Relaxed point defects in LiSrN (P42/mmc)

Each is one defect in a periodic cell, named by the atoms that it adds and removes. Nearby atoms may have rearranged, and its site needn't be the most stable one. Unless it was free, the lattice is the bulk crystal's, which may come from another functional.

O in place of one N atom (Li36N35OSr36, charge +1), relaxed in r2SCAN:
108
Lattice="0 11.734 -7.0589 11.734 0 -7.0589 -11.734 0 -7.0589" pbc="T T T"
Li 0.001 7.823 -17.647
Li 0.001 11.724 -17.624
Sr -1.966 5.872 -15.884
Sr 1.967 5.871 -15.884
Sr -5.867 9.777 -15.883
Sr -1.961 9.776 -15.879
Sr 1.962 9.776 -15.879
Sr 5.867 9.777 -15.883
Li 0 0.043 -14.118
O 0 1.956 -14.118
Li -3.894 3.915 -14.118
Li 0 3.869 -14.117
Li 3.894 3.915 -14.118
N 0.001 5.797 -14.118
N -3.91 5.866 -14.118
N 3.911 5.866 -14.118
Li -3.914 7.823 -14.118
Li 0 7.787 -14.118
Li 3.914 7.823 -14.118
N -7.823 9.778 -14.118
N -3.906 9.779 -14.118
N 0.001 9.755 -14.118
N 3.907 9.779 -14.118
N 7.824 9.779 -14.118
Li -7.84 11.73 -14.118
Li 0 11.724 -14.118
Li 7.84 11.73 -14.118
Sr -5.866 5.868 -12.353
Sr -1.966 5.872 -12.352
Sr 1.967 5.871 -12.352
Sr 5.868 5.868 -12.353
Sr -9.767 9.774 -12.352
Sr -5.867 9.777 -12.353
Sr -1.961 9.776 -12.357
Sr 1.962 9.776 -12.356
Sr 5.868 9.777 -12.353
Sr 9.769 9.774 -12.352
Sr -1.953 1.955 -12.326
Sr 1.954 1.955 -12.326
N -5.866 0.008 -10.589
Li -3.912 0.002 -10.587
N -1.951 0.017 -10.613
N 1.953 0.016 -10.612
Li 3.914 0.002 -10.587
N 5.868 0.008 -10.589
N -9.782 3.894 -10.565
Li -7.821 3.909 -10.59
N -5.867 3.905 -10.589
Li -3.913 3.909 -10.588
N -1.952 3.894 -10.613
Li 0.001 3.921 -10.565
N 1.953 3.894 -10.613
Li 3.914 3.909 -10.588
N 5.868 3.905 -10.589
Li 7.821 3.909 -10.59
N 9.782 3.894 -10.565
N -9.779 7.823 -10.588
Li -7.821 7.823 -10.588
N -5.867 7.823 -10.588
Li -3.912 7.823 -10.588
N -1.954 7.823 -10.588
Li 0.001 7.823 -10.588
N 1.955 7.822 -10.588
Li 3.913 7.823 -10.588
N 5.867 7.822 -10.588
Li 7.822 7.823 -10.588
N 9.78 7.823 -10.588
Li 0.001 11.724 -10.612
Sr -9.78 1.955 -8.852
Sr 9.781 1.956 -8.852
Sr -5.882 1.956 -8.825
Sr -1.965 1.956 -8.815
Sr 1.966 1.956 -8.815
Sr 5.883 1.956 -8.825
Sr -5.867 5.868 -8.824
Sr -1.961 5.869 -8.82
Sr 1.962 5.869 -8.82
Sr 5.868 5.868 -8.824
Sr -1.966 9.774 -8.825
Sr 1.967 9.774 -8.825
Li -3.922 0 -7.059
Li 3.923 -0.001 -7.059
N -7.898 1.956 -7.06
N -3.932 1.956 -7.06
N 0 1.956 -7.059
N 3.933 1.956 -7.059
N 7.899 1.956 -7.06
Li -3.922 3.912 -7.059
Li 0.001 3.921 -7.059
Li 3.923 3.911 -7.059
N -3.906 5.866 -7.059
N 0.001 5.89 -7.059
N 3.907 5.866 -7.059
Li -3.913 7.822 -7.059
Li 3.914 7.822 -7.059
Li 0.001 7.859 -7.059
N 0.001 9.849 -7.059
Sr -5.881 1.956 -5.294
Sr -1.965 1.956 -5.304
Sr 1.966 1.956 -5.304
Sr 5.883 1.956 -5.294
Sr -1.961 5.869 -5.298
Sr 1.962 5.869 -5.298
Li 0 3.921 -3.554
Li -3.913 0.002 -3.531
N -1.952 0.017 -3.506
N 1.953 0.017 -3.506
Li 3.914 0.002 -3.531
